Relaxed structures: Fm-3m CaO(100) on P63/mmc WSe2(0001)

5 cells of CaO(100) on 6 of WSe2(0001), with [011] along [11-20]; the film is strained by +1.2% and −2.6% in the plane and +0.6% along its normal. The learned potential PET-MAD placed the film on the substrate, for up to three pairs of terminations. DFT then relaxed up to 6 Å on each side of the interface, with the rest of the substrate held and the rest of the film rigid, and the same atoms of each slab alone.

The interface (40 Ca, 40 O, 48 Se and 24 W atoms), relaxed in r2SCAN+rVV10:
152
Lattice="3.2993 0 0 0 17.1438 0 0 0 57.6" pbc="T T F"
Se 1.656 0.946 7.247
Se 0.006 3.803 7.247
Se 1.656 6.66 7.247
Se 0.006 9.517 7.247
Se 1.656 12.375 7.247
Se 0.006 15.232 7.247
W 0.004 1.898 8.911
W 1.653 4.755 8.911
W 0.004 7.613 8.911
W 1.653 10.47 8.911
W 0.004 13.327 8.911
W 1.653 16.185 8.911
Se 1.653 0.945 10.571
Se 0.004 3.802 10.571
Se 1.653 6.66 10.571
Se 0.004 9.517 10.571
Se 1.653 12.374 10.571
Se 0.004 15.232 10.571
Se 0 1.905 13.887
Se 1.65 4.762 13.887
Se 0 7.619 13.887
Se 1.65 10.477 13.887
Se 0 13.334 13.887
Se 1.65 16.191 13.887
W 1.65 0.952 15.553
W 0 3.81 15.553
W 1.65 6.667 15.553
W 0 9.524 15.553
W 1.65 12.382 15.553
W 0 15.239 15.553
Se 0 1.905 17.22
Se 1.65 4.762 17.22
Se 0 7.619 17.22
Se 1.65 10.477 17.22
Se 0 13.334 17.22
Se 1.65 16.191 17.22
Se 1.65 0.952 20.429
Se 0 3.81 20.429
Se 1.65 6.667 20.429
Se 0 9.524 20.429
Se 1.65 12.382 20.429
Se 0 15.239 20.429
W 0 1.905 22.095
W 1.65 4.762 22.095
W 0 7.619 22.095
W 1.65 10.477 22.095
W 0 13.334 22.095
W 1.65 16.191 22.095
Se 1.65 0.952 23.761
Se 0 3.81 23.761
Se 1.65 6.667 23.761
Se 0 9.524 23.761
Se 1.65 12.382 23.761
Se 0 15.239 23.761
Se 3.282 1.899 27.017
Se 1.628 4.77 26.996
Se 3.282 7.638 27.02
Se 1.629 10.489 27.058
Se 3.28 13.338 27.076
Se 1.629 16.184 27.056
W 1.632 0.966 28.695
W 3.278 3.818 28.663
W 1.632 6.667 28.673
W 3.279 9.521 28.714
W 1.63 12.381 28.739
W 3.279 15.252 28.735
Se 1.626 4.763 30.332
Se 3.283 1.929 30.353
Se 3.283 7.596 30.354
Se 1.629 10.464 30.391
Se 3.279 13.342 30.396
Se 1.629 16.227 30.39
O 1.911 1.358 33.607
Ca 0.267 3.071 33.568
O 1.925 4.792 33.617
Ca 0.267 6.511 33.568
O 1.912 8.225 33.605
Ca 0.267 9.939 33.561
O 1.919 11.654 33.617
Ca 0.269 13.363 33.584
O 1.92 15.072 33.617
Ca 0.267 16.788 33.564
Ca 1.916 1.361 35.944
O 0.267 3.075 35.938
Ca 1.917 4.791 35.946
O 0.267 6.508 35.938
Ca 1.916 8.222 35.943
O 0.267 9.934 35.937
Ca 1.917 11.648 35.949
Ca 1.917 15.078 35.949
O 0.267 16.792 35.938
O 0.267 13.363 35.95
O 1.916 1.363 38.341
Ca 0.267 3.077 38.341
O 1.916 4.791 38.341
Ca 0.267 6.506 38.341
O 1.916 8.22 38.341
Ca 0.267 9.935 38.341
O 1.916 11.649 38.341
Ca 0.267 13.363 38.341
O 1.916 15.078 38.341
Ca 0.267 16.792 38.341
Ca 1.916 1.363 40.751
O 0.267 3.077 40.751
Ca 1.916 4.791 40.751
O 0.267 6.506 40.751
Ca 1.916 8.22 40.751
O 0.267 9.935 40.751
Ca 1.916 11.649 40.751
O 0.267 13.363 40.751
Ca 1.916 15.078 40.751
O 0.267 16.792 40.751
O 1.916 1.363 43.161
Ca 0.267 3.077 43.161
O 1.916 4.791 43.161
Ca 0.267 6.506 43.161
O 1.916 8.22 43.161
Ca 0.267 9.935 43.161
O 1.916 11.649 43.161
Ca 0.267 13.363 43.161
O 1.916 15.078 43.161
Ca 0.267 16.792 43.161
Ca 1.916 1.363 45.572
O 0.267 3.077 45.572
Ca 1.916 4.791 45.572
O 0.267 6.506 45.572
Ca 1.916 8.22 45.572
O 0.267 9.935 45.572
Ca 1.916 11.649 45.572
O 0.267 13.363 45.572
Ca 1.916 15.078 45.572
O 0.267 16.792 45.572
O 1.915 1.362 47.958
Ca 0.268 3.076 47.969
O 1.915 4.791 47.958
Ca 0.268 6.505 47.969
O 1.915 8.22 47.958
Ca 0.268 9.934 47.969
O 1.915 11.648 47.958
Ca 0.268 13.362 47.969
O 1.915 15.077 47.958
Ca 0.268 16.791 47.969
Ca 1.917 1.36 50.345
O 0.266 3.074 50.312
Ca 1.917 4.788 50.345
O 0.266 6.503 50.312
Ca 1.917 8.217 50.345
O 0.266 9.931 50.312
Ca 1.917 11.646 50.345
O 0.266 13.36 50.312
Ca 1.917 15.075 50.345
O 0.266 16.789 50.312

The strained slab of Fm-3m CaO(100) alone (40 Ca and 40 O atoms), relaxed in r2SCAN+rVV10:
80
Lattice="3.2993 0 0 0 17.1438 0 0 0 30.24" pbc="T T F"
Ca 0.261 3.077 6.741
Ca 0.261 6.506 6.741
Ca 0.261 9.935 6.741
Ca 0.261 13.364 6.741
Ca 0.261 16.792 6.741
O 1.91 1.363 6.763
O 1.91 4.792 6.763
O 1.91 8.22 6.763
O 1.91 11.649 6.763
O 1.91 15.078 6.763
Ca 1.91 1.363 9.11
O 0.26 3.078 9.101
Ca 1.91 4.792 9.11
O 0.26 6.506 9.101
Ca 1.91 8.221 9.11
O 0.26 9.935 9.101
Ca 1.91 11.649 9.11
O 0.26 13.364 9.101
Ca 1.91 15.078 9.11
O 0.26 16.793 9.101
O 1.91 1.364 11.505
Ca 0.26 3.078 11.505
O 1.91 4.793 11.505
Ca 0.26 6.507 11.505
O 1.91 8.222 11.505
Ca 0.26 9.936 11.505
O 1.91 11.65 11.505
Ca 0.26 13.365 11.505
O 1.91 15.079 11.505
Ca 0.26 16.793 11.505
Ca 1.91 1.364 13.915
O 0.26 3.078 13.915
Ca 1.91 4.793 13.915
O 0.26 6.507 13.915
Ca 1.91 8.222 13.915
O 0.26 9.936 13.915
Ca 1.91 11.65 13.915
O 0.26 13.365 13.915
Ca 1.91 15.079 13.915
O 0.26 16.793 13.915
O 1.91 1.364 16.325
Ca 0.26 3.078 16.325
O 1.91 4.793 16.325
Ca 0.26 6.507 16.325
O 1.91 8.222 16.325
Ca 0.26 9.936 16.325
O 1.91 11.65 16.325
Ca 0.26 13.365 16.325
O 1.91 15.079 16.325
Ca 0.26 16.793 16.325
Ca 1.91 1.364 18.735
O 0.26 3.078 18.735
Ca 1.91 4.793 18.735
O 0.26 6.507 18.735
Ca 1.91 8.222 18.735
O 0.26 9.936 18.735
Ca 1.91 11.65 18.735
O 0.26 13.365 18.735
Ca 1.91 15.079 18.735
O 0.26 16.793 18.735
O 1.909 1.364 21.122
Ca 0.262 3.077 21.134
O 1.909 4.792 21.122
Ca 0.262 6.506 21.134
O 1.909 8.221 21.122
Ca 0.262 9.935 21.134
O 1.909 11.65 21.122
Ca 0.262 13.364 21.134
O 1.909 15.079 21.122
Ca 0.262 16.792 21.134
Ca 1.911 1.361 23.509
O 0.26 3.075 23.476
Ca 1.911 4.79 23.509
O 0.26 6.504 23.476
Ca 1.911 8.218 23.509
O 0.26 9.933 23.476
Ca 1.911 11.647 23.509
O 0.26 13.361 23.476
Ca 1.911 15.076 23.509
O 0.26 16.79 23.476
